Relaxed point defects in MgCrO4 (Cmcm)

Each is one defect in a periodic cell, named by the atoms that it adds and removes. Nearby atoms may have rearranged, and its site needn't be the most stable one. Unless it was free, the lattice is the bulk crystal's, which may come from another functional.

O in place of one Mg atom (Cr16Mg15O65, charge +1, atomic moments summing to 0.9 μB), loosely relaxed in r2SCAN:
96
Lattice="10.969 0 0 5.4845 -8.3127 -6.3436 5.4845 8.3127 -6.3436" pbc="T T T"
Mg 16.522 -0.035 -12.631
Cr 19.213 -1.151 -11.054
O 15.167 -0.257 -11.081
O 17.816 -0.205 -11.07
Cr 13.777 -1.191 -11.03
O 9.559 -0.181 -10.951
O 12.482 -0.178 -10.87
O 11.015 1.972 -9.978
O 13.801 -2.171 -9.756
O 16.452 2.071 -9.786
O 19.179 -2.105 -9.749
Mg 19.177 -4.101 -9.528
Mg 10.958 -0.105 -9.497
Mg 16.491 0.006 -9.496
Mg 19.142 4.139 -9.472
Mg 13.796 4.169 -9.474
O 10.997 -2.118 -9.29
O 13.688 2.133 -9.256
O 16.471 -2.056 -9.222
O 8.274 2.108 -9.246
O 9.592 -3.968 -7.959
Cr 10.981 -3.017 -7.96
O 12.354 4.387 -7.958
O 12.354 -3.974 -7.947
O 15.08 -3.956 -7.924
O 6.877 -3.944 -7.894
Cr 16.454 -2.988 -7.916
O 6.852 0.238 -7.923
O 9.629 0.215 -7.923
O 12.32 0.233 -7.933
O 15.091 0.245 -7.947
Cr 8.248 1.173 -7.931
Cr 13.703 1.192 -7.945
O 6.882 4.339 -7.907
O 9.589 4.368 -7.941
O 15.063 4.377 -7.904
Cr 10.965 5.328 -7.937
Cr 16.47 5.315 -7.847
O 13.775 -6.227 -6.669
O 10.971 -2.063 -6.665
O 16.43 -2.05 -6.608
O 8.247 2.105 -6.623
O 13.7 2.125 -6.637
O 10.961 6.253 -6.617
O 5.849 -7.673 -6.545
O 16.544 -6.296 -6.462
O 8.315 -6.127 -6.549
O 16.492 6.111 -6.488
Mg 13.667 -4.185 -6.399
Mg 8.311 -4.039 -6.38
Mg 10.981 -0.012 -6.352
Mg 16.429 0.013 -6.362
Mg 8.2 4.156 -6.336
Mg 13.72 4.197 -6.342
O 8.19 -2.058 -6.154
O 10.97 -6.277 -6.057
O 13.691 -2.147 -6.055
O 5.461 2.046 -6.066
O 10.982 2.031 -6.068
O 8.172 6.239 -6.049
O 13.771 6.24 -6.048
Cr 5.529 -5.388 -4.885
Cr 10.983 -5.324 -4.759
O 4.18 -4.468 -4.831
O 6.859 -4.436 -4.808
O 9.601 -4.353 -4.772
O 12.395 -4.405 -4.77
Cr 8.193 -1.166 -4.813
O 6.813 -0.218 -4.78
O 9.578 -0.224 -4.823
O 15.064 -0.239 -4.762
Cr 5.456 2.972 -4.751
Cr 10.969 2.958 -4.755
O 9.585 3.909 -4.771
Cr 13.691 -1.206 -4.748
O 12.299 -0.262 -4.714
O 6.849 3.91 -4.741
O 12.349 3.914 -4.749
O 15.045 3.926 -4.747
O 8.205 -2.139 -3.532
O 13.727 -2.142 -3.438
O 5.416 2.024 -3.445
O 10.963 2.007 -3.447
Mg 5.47 -0.016 -3.212
Mg 10.818 -0.046 -3.221
Mg 8.233 4.119 -3.189
O 8.125 2.114 -2.96
O 5.463 -2.042 -2.902
O 11.006 -1.979 -2.772
O 2.733 2.114 -2.818
O 9.395 0.145 -1.799
Cr 8.13 1.163 -1.66
O 6.705 0.259 -1.601
O 4.024 0.199 -1.528
Cr 2.77 1.248 -1.487
O 12.096 0.417 -1.378

O in place of one Cr atom (Cr15Mg16O65, charge -2), loosely relaxed in r2SCAN:
96
Lattice="10.969 0 0 5.4845 -8.3127 -6.3436 5.4845 8.3127 -6.3436" pbc="T T T"
Mg 10.968 0.014 -12.649
Cr 13.724 -1.225 -11.103
Cr 19.182 -1.225 -11.1
O 9.599 -0.297 -11.102
O 12.339 -0.295 -11.101
O 15.098 -0.264 -11.102
O 17.809 -0.263 -11.101
O 10.972 1.973 -9.963
O 13.722 -2.154 -9.789
O 19.186 -2.154 -9.786
O 16.454 1.987 -9.767
Mg 10.97 0.014 -9.554
Mg 8.227 -4.179 -9.496
Mg 16.453 -0.012 -9.505
O 10.969 -2.044 -9.232
O 16.454 -2.049 -9.239
O 8.209 2.086 -9.232
O 13.73 2.086 -9.232
O 15.064 -3.938 -7.958
O 17.841 -3.94 -7.956
O 9.585 -3.93 -7.918
O 12.353 -3.93 -7.919
Cr 10.97 -2.981 -7.918
Cr 16.453 -2.997 -7.929
O 6.845 0.2 -7.918
O 9.627 0.234 -7.945
O 12.311 0.235 -7.943
O 15.091 0.197 -7.917
Cr 8.224 1.163 -7.926
Cr 13.714 1.164 -7.925
O 6.867 4.381 -7.941
O 9.579 4.375 -7.902
O 12.358 4.372 -7.9
O 15.069 4.382 -7.94
Cr 10.97 5.314 -7.929
Cr 16.453 5.33 -7.941
O 8.246 -6.225 -6.628
O 13.692 -6.224 -6.63
O 16.451 -2.055 -6.631
O 10.969 -2.037 -6.615
O 8.224 2.106 -6.615
O 13.714 2.106 -6.613
O 10.969 6.265 -6.621
O 16.453 6.269 -6.628
Mg 8.227 4.134 -6.362
Mg 13.712 4.133 -6.36
Mg 8.158 -4.16 -6.288
Mg 13.783 -4.158 -6.288
Mg 5.484 -0.034 -6.325
Mg 10.969 0.004 -6.338
O 10.97 -6.326 -6.088
O 8.278 -2.063 -6.069
O 13.658 -2.06 -6.07
O 5.485 2.033 -6.068
O 10.97 2.056 -6.07
O 8.236 6.159 -6.074
O 13.701 6.157 -6.071
O 5.486 -6.338 -5.903
O 5.485 -5.601 -4.76
Cr 10.971 -5.391 -4.755
O 9.637 -4.409 -4.756
O 12.306 -4.411 -4.758
O 7.048 -4.163 -4.757
O 14.891 -4.155 -4.758
Cr 8.243 -1.137 -4.758
Cr 13.695 -1.137 -4.756
O 4.136 -0.201 -4.757
O 6.834 -0.202 -4.757
O 9.63 -0.166 -4.757
O 12.31 -0.164 -4.758
Cr 5.486 2.963 -4.756
Cr 10.97 2.986 -4.758
O 6.871 3.915 -4.759
O 9.581 3.929 -4.758
O 12.36 3.927 -4.757
O 15.071 3.915 -4.756
O 8.277 -2.061 -3.445
O 13.659 -2.062 -3.444
O 5.485 2.033 -3.445
O 10.969 2.056 -3.445
Mg 2.814 -4.16 -3.227
Mg 8.157 -4.161 -3.225
Mg 5.484 -0.035 -3.19
Mg 10.97 0.003 -3.177
Mg 8.227 4.134 -3.154
O 5.486 -2.057 -2.884
O 10.969 -2.039 -2.901
O 2.745 2.105 -2.901
O 8.225 2.105 -2.904
O 4.123 0.199 -1.597
O 6.846 0.199 -1.597
O 9.627 0.234 -1.572
O 12.31 0.234 -1.57
Cr 2.744 1.163 -1.589
Cr 8.224 1.164 -1.592
Mg 5.484 -0.012 -0.009

O in place of one Cr atom (Cr15Mg16O65, charge -1, atomic moments summing to 0.8 μB), loosely relaxed in r2SCAN:
96
Lattice="10.969 0 0 5.4845 -8.3127 -6.3436 5.4845 8.3127 -6.3436" pbc="T T T"
Mg 10.969 -0.022 -12.647
Cr 13.728 -1.227 -11.097
Cr 19.179 -1.226 -11.102
O 9.599 -0.3 -11.103
O 12.34 -0.298 -11.099
O 15.099 -0.257 -11.099
O 17.809 -0.255 -11.102
O 10.971 1.945 -9.956
O 13.725 -2.154 -9.782
O 19.181 -2.152 -9.786
O 16.454 2.006 -9.776
Mg 10.97 -0.022 -9.555
Mg 16.455 -0.016 -9.514
O 10.967 -2.067 -9.253
O 16.455 -2.06 -9.244
O 8.227 2.102 -9.247
O 13.714 2.101 -9.244
O 9.624 0.23 -7.953
O 12.314 0.23 -7.95
O 6.872 -3.94 -7.947
O 9.583 -3.94 -7.929
O 12.35 -3.943 -7.931
O 15.064 -3.94 -7.95
Cr 10.968 -2.993 -7.936
Cr 16.453 -2.995 -7.929
O 15.091 0.21 -7.932
O 17.817 0.212 -7.932
Cr 8.229 1.169 -7.941
Cr 13.711 1.168 -7.937
O 6.869 4.372 -7.929
O 9.58 4.377 -7.91
O 12.357 4.374 -7.908
O 15.071 4.373 -7.926
Cr 10.97 5.321 -7.927
Cr 16.455 5.321 -7.921
O 8.229 -6.212 -6.613
O 13.709 -6.213 -6.618
O 10.968 -2.041 -6.636
O 16.452 -2.037 -6.641
O 8.229 2.103 -6.626
O 13.71 2.101 -6.622
O 16.455 6.247 -6.603
O 10.969 6.256 -6.612
Mg 10.969 0 -6.353
Mg 8.232 4.135 -6.353
Mg 13.707 4.133 -6.352
Mg 8.189 -4.157 -6.324
Mg 13.747 -4.158 -6.33
Mg 5.486 -0.02 -6.34
Mg 10.968 8.297 -6.344
O 10.968 -6.306 -6.08
O 8.286 -2.07 -6.073
O 13.652 -2.07 -6.082
O 5.484 2.031 -6.07
O 10.969 2.042 -6.07
O 8.241 6.16 -6.07
O 13.697 6.159 -6.074
O 5.485 -6.367 -5.909
O 5.485 -5.676 -4.76
Cr 10.969 -5.374 -4.756
O 9.62 -4.399 -4.756
O 12.319 -4.401 -4.759
O 7.012 -4.003 -4.754
O 14.926 -4 -4.761
Cr 8.247 -1.153 -4.755
Cr 13.693 -1.154 -4.762
O 4.127 -0.221 -4.761
O 6.845 -0.219 -4.757
O 9.625 -0.183 -4.757
O 12.316 -0.183 -4.76
Cr 5.484 2.965 -4.76
Cr 10.969 2.972 -4.758
O 6.872 3.911 -4.76
O 9.583 3.918 -4.757
O 12.356 3.916 -4.757
O 15.067 3.912 -4.757
O 8.285 -2.068 -3.434
O 13.653 -2.07 -3.442
O 5.484 2.032 -3.45
O 10.969 2.042 -3.445
Mg 2.779 -4.156 -3.19
Mg 8.191 -4.156 -3.185
Mg 5.483 -0.019 -3.178
Mg 10.971 -0.001 -3.163
Mg 2.737 4.134 -3.162
Mg 8.23 4.131 -3.163
O 5.486 -2.036 -2.873
O 10.971 -2.042 -2.879
O 2.741 2.102 -2.89
O 8.228 2.098 -2.895
O 4.122 0.21 -1.584
O 6.845 0.209 -1.584
O 9.623 0.226 -1.565
O 12.314 0.229 -1.563
Cr 2.741 1.168 -1.576
Cr 8.228 1.165 -1.58

O in place of one Cr atom (Cr15Mg16O65, charge +1, atomic moments summing to 0.8 μB), loosely relaxed in r2SCAN:
96
Lattice="10.969 0 0 5.4845 -8.3127 -6.3436 5.4845 8.3127 -6.3436" pbc="T T T"
Mg 10.967 -0.044 -12.647
Cr 13.718 -1.17 -11.102
Cr 19.188 -1.173 -11.101
O 9.609 -0.216 -11.1
O 12.335 -0.198 -11.102
O 15.104 -0.223 -11.101
O 17.804 -0.222 -11.102
O 10.724 2.151 -9.93
O 13.719 -2.108 -9.796
O 19.193 -2.107 -9.794
O 16.449 2.056 -9.795
Mg 10.971 -0.046 -9.555
Mg 16.45 -0.015 -9.515
Mg 8.211 4.124 -9.439
Mg 13.815 4.201 -9.389
O 10.997 -2.067 -9.314
O 8.182 2.099 -9.253
O 13.699 2.151 -9.269
O 16.455 -2.054 -9.233
O 15.082 -3.956 -7.95
O 9.62 -3.943 -8.004
O 12.371 -3.944 -7.976
Cr 10.997 -2.984 -7.995
O 9.63 0.243 -7.975
O 15.077 0.234 -7.953
O 12.301 0.261 -7.982
Cr 13.7 1.194 -7.967
O 6.89 -3.937 -7.95
Cr 16.464 -3 -7.932
O 17.811 0.2 -7.928
Cr 8.219 1.16 -7.941
O 6.887 4.37 -7.885
O 9.597 4.355 -7.912
O 12.375 4.376 -7.907
O 15.104 4.37 -7.853
Cr 10.979 5.312 -7.928
Cr 16.482 5.33 -7.864
O 10.983 -2.045 -6.688
O 8.213 -6.161 -6.587
O 13.665 -6.215 -6.607
O 16.46 -2.075 -6.613
O 8.23 2.09 -6.631
O 13.703 2.105 -6.644
O 10.967 6.258 -6.626
Mg 8.33 -4.112 -6.467
O 16.481 6.247 -6.545
Mg 13.697 -4.189 -6.423
Mg 10.976 -0.007 -6.36
Mg 16.441 -0.023 -6.349
Mg 8.247 4.142 -6.32
Mg 13.712 4.147 -6.312
Mg 10.964 8.297 -6.344
O 10.963 -6.258 -6.064
O 13.728 -2.178 -6.063
O 8.243 -2.109 -6.076
O 5.481 2.016 -6.066
O 10.977 2.027 -6.067
O 8.235 6.204 -6.064
O 13.709 6.203 -6.064
O 5.248 -6.16 -5.933
O 5.102 -5.527 -4.76
Cr 10.987 -5.325 -4.758
O 4.187 -4.447 -4.761
O 12.398 -4.405 -4.76
O 7.145 -4.296 -4.757
O 9.615 -4.32 -4.757
Cr 8.234 -1.179 -4.758
Cr 13.716 -1.233 -4.756
O 4.122 -0.272 -4.759
O 12.33 -0.288 -4.756
O 6.846 -0.242 -4.757
O 9.618 -0.231 -4.758
Cr 5.488 2.952 -4.757
Cr 10.976 2.961 -4.757
O 6.877 3.899 -4.758
O 9.595 3.917 -4.759
O 12.356 3.917 -4.757
O 15.075 3.911 -4.758
O 13.73 -2.175 -3.448
O 8.243 -2.11 -3.44
O 5.479 2.019 -3.446
O 10.974 2.028 -3.446
Mg 5.47 -0.022 -3.167
Mg 10.974 -0.006 -3.154
Mg 8.248 4.141 -3.198
Mg 13.712 4.147 -3.203
O 5.492 -2.074 -2.902
O 2.73 2.106 -2.869
O 8.229 2.088 -2.885
O 10.98 -2.044 -2.827
O 4.104 0.233 -1.561
O 6.838 0.199 -1.588
Cr 8.216 1.158 -1.575
O 9.626 0.24 -1.541
O 1.327 0.263 -1.531
Cr 2.727 1.194 -1.547

Mg in place of one O atom (Cr16Mg17O63, charge +2), loosely relaxed in r2SCAN:
96
Lattice="10.969 0 0 5.4845 -8.3127 -6.3436 5.4845 8.3127 -6.3436" pbc="T T T"
Mg 16.453 -0.043 -12.638
Cr 13.738 -1.216 -11.078
Cr 19.168 -1.214 -11.079
O 9.598 -0.288 -11.094
O 12.34 -0.289 -11.093
O 15.104 -0.246 -11.076
O 17.803 -0.244 -11.077
O 10.97 1.858 -10.251
O 13.749 -2.142 -9.758
O 19.157 -2.14 -9.758
O 16.453 2.063 -9.759
Mg 10.969 -0.026 -9.506
Mg 16.453 0.026 -9.493
O 10.969 -2.061 -9.264
O 16.455 -2.091 -9.243
O 8.249 2.105 -9.248
O 13.69 2.105 -9.248
O 15.071 4.346 -7.964
O 17.836 4.345 -7.964
O 9.583 4.37 -7.956
O 12.355 4.369 -7.955
O 15.135 -4.095 -7.912
O 17.771 -4.096 -7.911
O 9.578 -3.923 -7.946
O 12.36 -3.924 -7.948
Cr 10.97 -2.977 -7.947
Cr 16.454 -3 -7.932
O 9.627 0.227 -7.936
O 12.309 0.229 -7.936
O 15.087 0.213 -7.933
O 17.817 0.216 -7.934
Cr 8.237 1.17 -7.938
Cr 13.701 1.17 -7.938
Cr 10.97 5.32 -7.943
Cr 16.454 5.28 -7.914
Mg 16.453 -5.864 -7.766
O 8.303 -6.111 -6.595
O 13.63 -6.11 -6.597
O 10.97 -2.051 -6.634
O 16.452 -2.058 -6.644
O 8.24 2.102 -6.625
O 13.698 2.102 -6.625
O 10.97 6.237 -6.619
O 16.454 6.104 -6.527
Mg 10.969 -0.014 -6.35
Mg 16.453 0.028 -6.353
Mg 8.218 4.136 -6.378
Mg 13.721 4.137 -6.377
Mg 8.33 -4.068 -6.33
Mg 13.609 -4.068 -6.332
Mg 5.485 8.054 -6.242
O 8.226 -2.054 -6.109
O 13.712 -2.053 -6.111
O 5.485 2.054 -6.095
O 8.257 6.17 -6.051
O 13.683 6.172 -6.052
O 10.968 -6.296 -6.038
O 10.97 2.053 -6.04
Cr 5.485 -5.14 -4.806
O 6.904 -4.297 -4.817
O 15.035 -4.297 -4.821
Cr 8.226 -1.151 -4.772
Cr 13.712 -1.151 -4.773
O 4.131 -0.212 -4.756
O 6.838 -0.212 -4.756
Cr 5.485 2.968 -4.775
Cr 10.97 2.999 -4.757
O 6.873 3.917 -4.78
O 9.598 3.934 -4.76
O 12.343 3.933 -4.758
O 15.068 3.919 -4.78
Cr 10.969 -5.34 -4.739
O 9.6 -4.368 -4.747
O 12.34 -4.371 -4.747
O 9.614 -0.198 -4.748
O 12.325 -0.196 -4.747
O 8.233 -2.105 -3.477
O 13.705 -2.105 -3.478
O 5.485 2.027 -3.465
O 10.968 2.067 -3.381
Mg 8.24 -4.162 -3.186
Mg 13.7 -4.162 -3.187
Mg 5.484 -0.014 -3.18
Mg 10.968 -0.016 -3.207
Mg 2.812 4.16 -3.201
Mg 8.158 4.158 -3.201
O 5.485 -2.038 -2.897
O 2.793 2.126 -2.857
O 8.173 2.125 -2.858
O 10.968 -1.983 -2.796
O 4.097 0.192 -1.537
O 6.868 0.192 -1.538
Cr 2.795 1.226 -1.527
Cr 8.172 1.226 -1.527
O 9.745 0.53 -1.445
O 12.19 0.53 -1.446

Mg in place of one O atom (Cr16Mg17O63, charge +4), loosely relaxed in r2SCAN:
96
Lattice="10.969 0 0 5.4845 -8.3127 -6.3436 5.4845 8.3127 -6.3436" pbc="T T T"
Mg 16.424 0.002 -12.67
Cr 13.77 -1.153 -11.066
Cr 19.221 -1.029 -11.054
O 12.376 -0.2 -11.057
O 15.138 -0.189 -11.077
O 17.809 -0.178 -11.07
O 9.608 0.127 -11.038
Cr 9.905 2.168 -10.972
O 13.799 -2.085 -9.751
O 19.254 -1.978 -9.761
O 10.925 2.039 -9.764
O 16.441 2.103 -9.735
Mg 13.701 -4.108 -9.538
Mg 16.411 0.056 -9.481
O 8.353 2.054 -9.504
Mg 11.156 -0.062 -9.438
Mg 19.109 4.24 -9.438
O 11.034 -2.055 -9.338
Mg 13.866 4.186 -9.341
O 16.489 -2.046 -9.185
O 13.667 2.153 -9.206
Cr 8.286 1.181 -8.061
O 9.649 -3.921 -8.047
O 12.403 -3.911 -7.961
Cr 11.024 -2.959 -8.009
O 9.646 0.24 -7.967
O 6.905 0.254 -7.986
O 9.607 4.397 -7.95
Mg 16.553 -5.778 -7.853
O 15.185 -4.077 -7.873
O 6.857 -4.05 -7.884
Cr 16.488 -2.966 -7.881
O 12.362 0.241 -7.856
O 15.125 0.275 -7.904
Cr 13.731 1.219 -7.887
O 6.888 4.389 -7.87
O 12.4 4.415 -7.913
Cr 10.997 5.349 -7.937
O 15.122 4.396 -7.814
Cr 16.491 5.351 -7.83
O 8.277 2.178 -6.817
O 10.973 -2.034 -6.699
O 8.241 -6.102 -6.625
O 16.48 -2.038 -6.587
O 13.737 2.152 -6.584
O 10.988 6.287 -6.625
Mg 8.493 -4.085 -6.461
O 16.5 6.255 -6.495
O 13.74 -6.213 -6.417
Mg 13.561 -4.105 -6.331
Mg 11.004 -0.001 -6.323
Mg 5.506 0.074 -6.336
Mg 8.263 4.204 -6.342
Mg 13.738 4.212 -6.308
Mg 5.608 8.217 -6.282
O 8.196 -2.142 -6.095
O 13.768 -2.118 -6.062
O 5.544 2.094 -6.094
O 10.989 2.094 -6.068
O 5.386 -6.346 -5.973
O 10.953 -6.24 -6.013
O 8.276 6.245 -6.041
O 13.804 6.348 -6.004
Cr 8.229 -1.198 -4.779
Cr 13.745 -1.157 -4.763
O 9.622 -0.256 -4.78
O 4.15 -0.201 -4.764
O 6.87 -0.225 -4.771
O 12.349 -0.218 -4.766
Cr 5.529 3.008 -4.772
Cr 10.995 3.023 -4.773
O 6.927 3.943 -4.762
O 4.147 3.978 -4.774
O 9.625 3.957 -4.756
Cr 10.914 -5.298 -4.71
O 14.929 -4.579 -4.72
O 9.469 -4.394 -4.718
O 12.271 -4.306 -4.713
O 12.36 3.985 -4.742
O 8.219 -2.144 -3.475
O 5.522 2.054 -3.473
O 13.739 -2.071 -3.437
O 10.97 2.056 -3.423
Mg 5.508 0.007 -3.194
Mg 10.984 -0.049 -3.24
Mg 2.837 4.235 -3.239
O 5.52 -2.032 -2.905
O 2.8 2.186 -2.888
O 10.98 -2.016 -2.788
O 8.208 2.196 -2.725
O 4.121 0.247 -1.581
O 12.241 0.488 -1.581
Cr 2.799 1.253 -1.585
O 6.873 0.228 -1.524
O 9.683 0.403 -1.522
Cr 8.208 1.209 -1.466

Mg in place of one O atom (Cr16Mg17O63, charge +3, atomic moments summing to 0.9 μB), loosely relaxed in r2SCAN:
96
Lattice="10.969 0 0 5.4845 -8.3127 -6.3436 5.4845 8.3127 -6.3436" pbc="T T T"
Mg 16.441 0.002 -12.671
Mg 11.07 -0.031 -12.617
Cr 13.777 -1.163 -11.065
Cr 19.228 -1.05 -11.054
O 12.385 -0.226 -11.054
O 15.145 -0.194 -11.077
O 17.818 -0.181 -11.07
O 9.609 0.062 -11.035
Cr 9.888 2.158 -10.93
O 19.252 -2.002 -9.758
O 13.808 -2.096 -9.75
O 10.941 1.994 -9.742
O 16.438 2.108 -9.738
Mg 8.326 -4.077 -9.573
Mg 13.698 -4.113 -9.533
Mg 16.434 0.067 -9.485
Mg 11.135 -0.039 -9.439
O 8.332 2.081 -9.401
O 11.047 -2.046 -9.308
Mg 13.865 4.176 -9.34
O 16.497 -2.032 -9.198
O 13.681 2.148 -9.2
O 9.657 -3.923 -8.032
Cr 11.034 -2.959 -7.986
O 6.889 0.256 -7.958
Cr 8.277 1.188 -7.999
O 15.185 -4.052 -7.9
O 6.864 -4.03 -7.893
O 12.415 -3.906 -7.938
Cr 16.491 -2.952 -7.894
O 9.641 0.238 -7.935
O 12.368 0.236 -7.851
O 15.126 0.273 -7.906
Cr 13.732 1.217 -7.883
O 6.907 4.41 -7.899
O 9.616 4.398 -7.939
O 12.407 4.413 -7.911
Cr 11.002 5.345 -7.938
Cr 16.507 5.368 -7.853
Mg 16.549 -5.752 -7.805
O 15.135 4.41 -7.819
O 10.975 -2.037 -6.674
O 8.272 2.165 -6.731
O 8.25 -6.112 -6.641
O 16.474 -2.024 -6.599
O 13.739 2.156 -6.581
O 10.996 6.285 -6.627
O 13.704 -6.233 -6.473
Mg 8.472 -4.097 -6.461
O 16.524 6.294 -6.535
Mg 8.264 4.198 -6.351
Mg 13.617 -4.113 -6.309
Mg 10.995 0 -6.326
Mg 5.505 0.075 -6.341
Mg 13.746 4.216 -6.311
O 8.196 -2.145 -6.094
O 13.748 -2.095 -6.073
O 5.536 2.098 -6.096
O 5.387 -6.349 -6.005
O 10.942 -6.244 -6.02
O 10.994 2.085 -6.041
O 8.287 6.232 -6.041
O 13.802 6.327 -6.01
O 14.882 -4.55 -4.768
Cr 8.226 -1.202 -4.777
Cr 13.737 -1.146 -4.768
O 9.615 -0.257 -4.775
O 4.147 -0.194 -4.769
O 6.864 -0.232 -4.769
O 12.341 -0.203 -4.763
Cr 5.527 3.011 -4.774
Cr 10.999 3.026 -4.754
O 6.923 3.948 -4.764
O 4.148 3.981 -4.772
O 9.629 3.961 -4.753
Cr 10.9 -5.297 -4.718
O 9.446 -4.401 -4.723
O 12.234 -4.293 -4.729
O 12.364 3.986 -4.739
O 8.216 -2.152 -3.476
O 5.52 2.054 -3.478
O 13.733 -2.064 -3.446
O 10.976 2.077 -3.393
Mg 5.5 0.001 -3.193
Mg 10.976 -0.036 -3.23
Mg 13.672 -4.083 -3.141
O 5.517 -2.038 -2.908
O 2.805 2.185 -2.9
O 10.981 -2.014 -2.822
O 8.207 2.191 -2.769
O 4.124 0.237 -1.588
O 6.852 0.216 -1.557
O 9.662 0.376 -1.559
O 12.257 0.468 -1.599
Cr 2.801 1.244 -1.599
Cr 8.196 1.196 -1.51

Mg in place of one O atom (Cr16Mg17O63, charge +1, atomic moments summing to 0.9 μB), loosely relaxed in r2SCAN:
96
Lattice="10.969 0 0 5.4845 -8.3127 -6.3436 5.4845 8.3127 -6.3436" pbc="T T T"
Mg 16.454 -0.042 -12.648
Cr 13.734 -1.213 -11.088
Cr 19.174 -1.212 -11.088
O 9.602 -0.283 -11.102
O 12.336 -0.283 -11.1
O 15.095 -0.236 -11.095
O 17.812 -0.236 -11.095
O 10.97 1.847 -10.251
O 13.738 -2.13 -9.766
O 19.169 -2.129 -9.765
O 16.453 2.047 -9.792
Mg 8.224 -4.148 -9.496
Mg 13.715 -4.148 -9.498
Mg 10.969 -0.032 -9.509
Mg 16.453 -0.012 -9.504
O 10.968 -2.057 -9.265
O 16.454 -2.072 -9.326
O 8.24 2.115 -9.248
O 13.697 2.115 -9.247
O 9.58 4.365 -7.95
O 15.072 4.352 -7.954
O 17.834 4.352 -7.955
O 15.141 -4.146 -7.92
O 17.768 -4.145 -7.919
O 9.583 -3.92 -7.941
O 12.356 -3.919 -7.943
Cr 10.97 -2.973 -7.944
Cr 16.454 -2.905 -7.937
O 9.626 0.235 -7.94
O 12.311 0.236 -7.94
O 15.088 0.227 -7.936
O 17.817 0.229 -7.936
Cr 8.233 1.177 -7.939
Cr 13.705 1.177 -7.939
O 12.358 4.365 -7.949
Cr 10.969 5.312 -7.943
Cr 16.453 5.291 -7.909
Mg 16.454 -5.737 -7.815
O 8.309 -6.134 -6.59
O 13.623 -6.133 -6.592
O 10.969 -2.036 -6.636
O 16.453 -2.05 -6.559
O 8.232 2.105 -6.622
O 13.705 2.105 -6.621
O 10.969 6.234 -6.622
O 16.453 6.133 -6.533
Mg 8.258 -4.077 -6.373
Mg 13.68 -4.076 -6.374
Mg 10.969 -0.005 -6.352
Mg 8.214 4.133 -6.357
Mg 13.724 4.133 -6.356
Mg 16.453 -0.014 -6.346
Mg 5.485 8.097 -6.251
O 10.968 -6.297 -6.067
O 8.237 -2.058 -6.093
O 13.703 -2.057 -6.094
O 5.485 2.032 -6.052
O 10.971 2.055 -6.062
O 8.249 6.167 -6.058
O 13.691 6.168 -6.059
Cr 10.969 -5.342 -4.767
Cr 5.485 -5.137 -4.792
O 9.595 -4.375 -4.775
O 12.343 -4.377 -4.776
O 6.911 -4.303 -4.789
O 15.028 -4.304 -4.793
Cr 8.232 -1.153 -4.76
Cr 13.706 -1.153 -4.761
Cr 10.97 2.995 -4.769
O 9.594 3.928 -4.77
O 12.346 3.927 -4.767
O 4.122 -0.21 -4.741
O 6.848 -0.211 -4.741
O 9.618 -0.196 -4.747
O 12.321 -0.194 -4.746
Cr 5.484 2.963 -4.74
O 6.877 3.907 -4.745
O 15.062 3.909 -4.745
O 8.246 -2.103 -3.46
O 13.692 -2.103 -3.461
O 5.484 2.023 -3.428
O 10.968 2.05 -3.406
Mg 8.248 -4.158 -3.192
Mg 13.691 -4.158 -3.194
Mg 5.484 -0.02 -3.172
Mg 10.969 -0.007 -3.198
O 5.485 -2.048 -2.898
O 2.8 2.113 -2.859
O 8.166 2.114 -2.86
O 10.967 -1.985 -2.802
O 4.099 0.176 -1.541
O 6.868 0.176 -1.543
O 9.742 0.517 -1.456
O 12.196 0.511 -1.459
Cr 2.794 1.214 -1.53
Cr 8.174 1.215 -1.531
